Relaxed structures: amorphous Co76Si12Zr12

A learned potential made each cell by melting and quenching, and DFT then relaxed it at 0 K.

A cell of the glass, with its volume free (Co76Si12Zr12), relaxed in r2SCAN:
100
Lattice="10.6884 0 0 0 10.6884 0 0 0 10.6884" pbc="T T T"
Co 6.945 10.495 0.036
Zr 10.586 7.676 0.217
Co 7.155 2.313 0.276
Co 2.221 6.141 0.355
Co 6.16 6.515 0.418
Co 4.101 9.941 0.364
Si 4.261 5.048 0.47
Co 9.262 1.017 0.826
Si 5.083 1.394 0.944
Co 4.062 7.45 1.079
Co 1.186 2.052 1.16
Co 9.761 3.321 1.186
Co 7.671 4.605 1.323
Co 3.366 2.986 1.359
Co 6.099 8.786 1.423
Co 8.654 9.52 1.415
Si 1.439 4.308 1.45
Co 2.051 8.576 1.556
Co 5.608 3.676 1.772
Co 9.888 5.671 1.841
Co 8.088 7.099 1.826
Co 0.262 10.232 2.018
Co 6.81 0.54 2.263
Zr 2.859 0.407 2.391
Co 1.274 6.44 2.501
Co 8.037 2.507 2.574
Co 3.327 5.298 2.613
Co 10.08 8.168 2.801
Si 10.509 1.734 2.946
Zr 5.813 6.247 3.023
Co 4.282 8.619 3.078
Co 4.851 1.972 3.336
Co 7.383 8.95 3.299
Co 0.207 3.969 3.396
Co 8.876 0.185 3.51
Co 8.435 4.868 3.568
Co 2.407 3.056 3.658
Co 6.463 3.658 3.933
Co 5.449 10.355 4.035
Co 10.402 6.227 4.212
Zr 1.845 8.353 4.193
Co 0.605 10.635 4.269
Co 8.266 7.161 4.412
Co 7.04 1.37 4.6
Co 4.252 4.239 4.574
Si 2.055 5.492 4.611
Co 9.095 2.779 4.712
Co 9.74 8.969 4.905
Co 6.017 8.18 5.126
Co 0.767 2.058 5.211
Co 4.057 6.58 5.182
Zr 3.145 0.795 5.413
Co 7.637 9.872 5.473
Co 6.509 5.773 5.566
Co 3.89 8.999 5.603
Co 9.562 0.642 5.833
Co 0.441 4.388 5.779
Co 5.25 2.441 5.88
Si 8.931 5.227 5.88
Co 7.266 3.553 6.101
Si 2.541 3.254 6.415
Co 1.163 9.907 6.448
Co 5.443 10.657 6.421
Zr 0.187 7.159 6.548
Co 7.841 7.426 6.657
Co 7.465 1.229 6.928
Co 2.257 5.4 7.043
Co 2.73 7.716 7.169
Co 5.119 7.761 7.236
Co 9.341 9.381 7.187
Zr 4.873 4.765 7.34
Zr 9.733 2.918 7.407
Co 1.776 1.435 7.847
Co 4.106 1.975 7.812
Co 7.857 5.115 7.914
Si 10.497 0.37 8.112
Zr 6.993 9.482 8.147
Co 10.278 5.3 8.178
Zr 3.562 10.015 8.246
Si 6.822 2.908 8.384
Co 0.691 8.781 8.528
Co 9.067 7.482 8.604
Si 6.537 6.761 8.709
Si 1.548 6.504 8.906
Co 8.349 1.185 9.131
Co 5.644 0.905 9.181
Co 4.066 6.353 9.242
Zr 2.22 3.753 9.279
Co 9.336 9.836 9.745
Co 10.592 2.17 9.77
Co 8.693 3.618 9.777
Co 5.252 8.399 9.803
Co 4.854 3.093 9.889
Co 6.419 4.675 9.876
Co 2.656 8.271 9.926
Co 3.245 1.363 10.205
Si 8.585 5.862 10.244
Co 0.09 4.83 10.35
Co 7.713 8.156 10.406
Zr 1.256 10.564 10.38

A cell of the glass, with its volume free (Co76Si12Zr12), relaxed in r2SCAN:
100
Lattice="10.6988 0 0 0 10.6988 0 0 0 10.6988" pbc="T T T"
Co 6.283 0.547 0.028
Zr 4.128 4.407 0.111
Co 1.587 4.859 0.055
Si 7.489 7.27 0.147
Co 8.531 10.57 0.205
Si 6.224 2.84 0.463
Co 8.509 2.786 0.531
Co 3.205 6.992 0.469
Co 2.756 9.742 0.482
Co 5.035 8.706 0.664
Co 0.167 3.022 0.935
Co 9.456 8.093 1.111
Co 4.355 1.642 1.167
Co 0.874 6.758 1.64
Co 7.037 9.381 1.557
Si 0.638 9.527 1.71
Co 10.115 0.976 1.78
Zr 7.333 4.944 1.771
Si 4.997 6.48 1.842
Co 2.551 2.927 1.889
Co 2.853 5.431 2.163
Co 2.441 0.402 2.335
Si 4.874 10.377 2.341
Si 0.804 4.529 2.437
Zr 7.241 1.63 2.628
Co 4.982 3.925 2.566
Co 9.62 6.001 2.57
Co 9.007 9.92 2.668
Co 9.371 3.463 2.849
Zr 2.884 8.242 2.762
Co 7.969 7.707 3.07
Co 5.611 8.275 3.207
Co 0.7 2.164 3.341
Co 10.543 8.042 3.457
Co 4.362 1.696 3.572
Co 6.304 6.09 3.854
Co 2.756 3.891 3.97
Co 4.015 5.976 4.047
Co 0.457 10.349 3.968
Co 1.395 6.24 4.078
Co 6.785 10.198 4.104
Co 7.166 3.897 4.248
Co 9.141 0.955 4.419
Co 4.071 9.853 4.532
Si 2.435 0.803 4.55
Co 0.519 4.104 4.809
Co 8.819 9.13 4.815
Si 4.953 3.605 4.86
Zr 8.977 5.959 5.113
Co 9.131 3.141 5.178
Co 4.75 7.718 5.365
Co 2.443 7.932 5.36
Co 7.067 7.675 5.453
Co 0.652 1.659 5.637
Co 6.686 1.862 5.603
Co 4.562 0.937 5.82
Co 0.154 8.219 5.806
Co 2.861 2.661 5.903
Co 5.848 5.456 6.039
Co 0.658 5.919 6.284
Co 6.089 9.544 6.284
Co 1.834 10.108 6.314
Si 10.166 10.52 6.26
Zr 3.188 5.314 6.42
Co 7.899 0.204 6.56
Co 7.429 3.919 6.707
Co 0.876 3.503 7.009
Co 9.482 2.103 7.147
Co 5.019 2.963 7.123
Co 8.652 8.626 7.095
Co 3.97 9.505 7.149
Co 9.478 4.566 7.586
Co 4.909 7.278 7.603
Co 2.053 7.702 7.581
Co 5.694 0.661 7.84
Co 3.252 1.205 7.79
Co 10.14 6.944 7.907
Zr 7.51 6.431 8.009
Co 0.189 9.237 8.008
Co 0.68 1.011 8.09
Co 5.265 4.832 8.355
Co 2.779 3.558 8.469
Si 1.115 5.364 8.502
Co 9.104 10.641 8.51
Zr 7.483 2.265 8.76
Co 2.214 10.001 8.776
Co 3.267 6.071 8.991
Zr 6.623 9.222 9.007
Co 0.16 3.341 9.217
Co 3.795 8.35 9.313
Co 4.764 2.273 9.419
Co 9.134 8.393 9.526
Si 4.311 10.678 9.688
Co 7.1 4.664 9.876
Si 9.937 1.5 10.026
Co 5.448 6.672 10.059
Zr 1.079 7.763 10.054
Zr 2.075 1.682 10.304
Co 0.2 10.188 10.278
Zr 9.663 5.404 10.413

A cell of the glass, with its volume free (Co76Si12Zr12), relaxed in r2SCAN:
100
Lattice="10.6875 0 0 0 10.6875 0 0 0 10.6875" pbc="T T T"
Si 0.889 2.824 0.319
Co 6.181 6.605 0.319
Co 7.793 10.366 0.439
Co 2.709 4.198 0.609
Co 9.325 3.443 0.728
Si 8.432 8.007 0.802
Co 10.166 1.051 0.895
Zr 6.666 3.855 0.904
Co 3.437 10.212 0.895
Co 5.886 1.178 1.131
Co 9.061 5.7 1.087
Co 0.677 5.2 1.388
Co 0.162 7.786 1.413
Si 1.035 10.085 1.415
Co 2.134 1.49 1.652
Zr 5.907 9.062 1.69
Zr 2.812 7.638 1.77
Co 4.458 5.438 1.918
Co 8.038 1.711 1.989
Co 4.168 3.078 2.135
Co 7.167 6.401 2.317
Zr 9.108 10.103 2.688
Co 4.221 0.84 2.783
Zr 10.62 2.684 2.963
Co 8.142 3.944 3.046
Si 2.301 4.489 2.955
Co 9.192 7.498 3.009
Co 6.188 2.376 3.331
Co 9.955 5.336 3.284
Co 5.904 4.754 3.48
Co 1.149 6.569 3.546
Co 2.263 10.428 3.549
Co 0.533 8.861 3.605
Co 6.471 0.177 3.745
Co 5.351 7.083 3.716
Co 2.285 2.317 3.919
Co 4.544 9.364 3.887
Co 7.235 8.471 4.025
Co 3.434 5.971 4.336
Co 8.408 1.697 4.387
Co 7.77 5.973 4.529
Si 2.681 8.255 4.483
Co 10.251 0.112 5.033
Zr 4.249 3.43 4.989
Co 1.182 4.642 5.131
Co 4.107 0.808 5.201
Co 7.087 3.61 5.212
Si 9.361 4.141 5.229
Co 0.054 2.332 5.453
Co 8.052 10.214 5.519
Si 1.794 0.834 5.567
Zr 9.869 7.226 5.561
Co 5.74 5.622 5.697
Co 5.804 9.71 5.803
Co 6.315 1.456 5.903
Co 1.834 6.85 5.993
Co 4.489 7.579 5.968
Co 1.071 9.265 5.954
Co 6.993 7.678 6.177
Co 3.374 9.607 6.439
Co 2.038 3.057 6.574
Co 3.559 5.253 6.704
Co 8.005 5.291 6.861
Co 9.687 9.734 7.115
Zr 8.531 1.878 7.157
Co 6.291 3.746 7.375
Co 10.364 3.766 7.367
Co 0.357 1.072 7.53
Si 4.978 0.492 7.563
Co 2.755 1.058 7.695
Co 4.235 2.813 7.666
Co 1.292 5.385 7.685
Co 7.327 10.234 7.94
Co 0.338 7.819 7.972
Co 8.416 7.898 7.956
Co 5.372 8.856 7.955
Si 9.724 5.903 8.105
Zr 2.977 7.526 8.226
Si 1.435 9.827 8.194
Zr 5.851 6.334 8.272
Co 1.64 2.971 8.82
Co 6.294 1.872 8.914
Co 3.189 4.652 8.884
Co 8.158 3.803 9.008
Co 3.529 10.071 9.114
Co 10.125 2.221 9.325
Co 5.368 4.184 9.532
Co 8.035 6.032 9.699
Co 7.027 8.443 9.743
Zr 9.813 9.882 9.744
Co 10.614 4.646 9.773
Si 5.735 10.428 9.885
Co 1.477 0.67 9.982
Co 10.161 7.133 10.049
Co 1.669 6.307 10.173
Si 8.121 1.728 10.285
Zr 3.806 1.937 10.257
Co 4.525 8.302 10.258
Co 1.68 8.751 10.257
Co 4.01 6.075 10.454

A cell of the glass, with its volume free (Co76Si12Zr12), relaxed in r2SCAN:
100
Lattice="10.719 0 0 0 10.719 0 0 0 10.719" pbc="T T T"
Co 2.974 8.156 0.03
Zr 1.148 5.966 0.183
Co 3.384 2.145 0.41
Co 10.657 10.605 0.456
Co 5.087 6.849 0.62
Co 3.788 4.649 0.742
Co 9.237 6.037 0.686
Co 7.956 10.209 0.667
Co 5.712 3.025 0.904
Co 9.534 8.349 0.896
Co 5.889 8.924 1.13
Si 7.64 1.711 1.169
Co 8.2 3.897 1.156
Co 1.627 3.572 1.361
Co 10.093 2.032 1.686
Co 7.435 7.016 1.697
Co 3.783 10.098 1.65
Zr 1.184 8.628 2.013
Co 10.413 4.526 2.14
Co 5.684 5.071 2.102
Co 6.053 0.394 2.173
Co 3.682 7.712 2.316
Zr 1.809 1.054 2.471
Co 3.859 3.019 2.531
Co 9.9 10.269 2.549
Co 10.105 6.632 2.909
Co 7.719 9.146 2.912
Si 7.984 5.2 2.965
Co 8.287 0.925 3.209
Zr 2.626 5.426 3.337
Co 5.867 7.157 3.382
Co 5.184 9.322 3.451
Zr 6.435 2.794 3.553
Co 9.081 3.211 3.569
Co 4.269 0.883 3.741
Co 1.003 3.263 3.717
Co 2.921 9.559 3.873
Si 9.87 8.566 4.126
Co 10.347 1.326 4.198
Co 8.07 7.031 4.312
Si 5.388 5.112 4.396
Co 1.253 7.568 4.401
Co 6.516 0.2 4.462
Co 0.776 10.122 4.563
Co 3.82 3.15 4.786
Si 0.225 5.315 4.804
Co 3.966 7.414 4.778
Co 6.739 8.687 5.188
Co 8.812 10.215 5.297
Co 8.122 1.809 5.647
Zr 8.256 4.62 5.617
Co 10.424 3.163 5.753
Co 4.576 9.732 5.821
Co 5.264 1.571 5.917
Co 1.888 3.994 5.886
Co 9.746 6.977 5.909
Zr 2.411 0.914 6.003
Co 6.06 6.616 6.005
Si 2.48 8.78 5.99
Co 3.996 5.243 6.161
Co 5.83 3.778 6.323
Co 1.808 6.482 6.326
Si 10.416 1.067 6.522
Co 6.764 10.576 6.683
Zr 0.081 9.032 7.1
Co 3.523 2.831 7.215
Co 8.258 8.682 7.235
Co 3.906 7.412 7.321
Co 7.937 6.422 7.545
Co 5.945 8.495 7.502
Zr 10.674 5.165 7.721
Co 8.747 0.397 7.788
Co 6.703 1.887 7.814
Co 4.741 0.296 7.893
Co 9.202 2.803 7.923
Si 2.669 4.997 7.91
Co 1.045 2.685 7.973
Si 7.201 4.191 8.103
Co 2.747 9.626 8.193
Co 5.649 6.076 8.317
Si 1.842 7.328 8.544
Co 0.615 0.352 8.639
Si 2.852 1.327 8.903
Co 7.009 10.161 9.022
Zr 4.812 3.535 9.186
Co 9.957 7.241 9.245
Co 8.732 5.063 9.447
Co 4.746 8.652 9.431
Co 9.314 9.603 9.47
Co 3.669 6.155 9.62
Co 2.145 3.795 9.7
Zr 7.34 7.68 9.845
Si 9.457 1.356 9.863
Co 7.578 2.726 9.859
Co 0.805 8.824 9.926
Co 10.307 3.605 10.342
Zr 5.294 0.582 10.422
Co 1.071 1.827 10.544
Co 6.588 5.115 10.553
Co 2.356 10.501 10.617
